Relaxed surfaces of HfUC2 (R-3m)

Miller indices refer to the conventional cell with roughly a = 3.4 Å, c = 16.5 Å. A slab's termination, or an adsorbate's site, needn't be the most stable one. Unless it was free, the lattice is the bulk crystal's, which may come from another functional.

A (10-14) slab (12 C, 6 Hf and 6 U atoms, net moment 0.2 μB), relaxed in r2SCAN:
24
Lattice="3.3761 0 0 0 6.8669 0 0 0 27.5206" pbc="T T F"
U 0 3.185 7.642
C 1.688 1.438 7.809
C 1.688 4.995 7.884
Hf 0 6.69 7.93
C 0 3.162 10.111
C 0 6.704 10.114
Hf 1.688 1.503 10.166
U 1.688 4.895 10.181
C 1.688 1.47 12.5
Hf 0 3.123 12.554
C 1.688 4.789 12.606
U 0 6.56 12.573
U 1.688 1.331 14.947
C 0 3.105 14.913
Hf 1.688 4.77 14.965
C 0 6.42 15.015
U 0 2.996 17.327
Hf 0 6.395 17.35
C 1.688 1.187 17.411
C 1.688 4.725 17.414
Hf 1.688 1.206 19.585
C 0 2.932 19.669
C 0 6.423 19.721
U 1.688 4.712 19.865
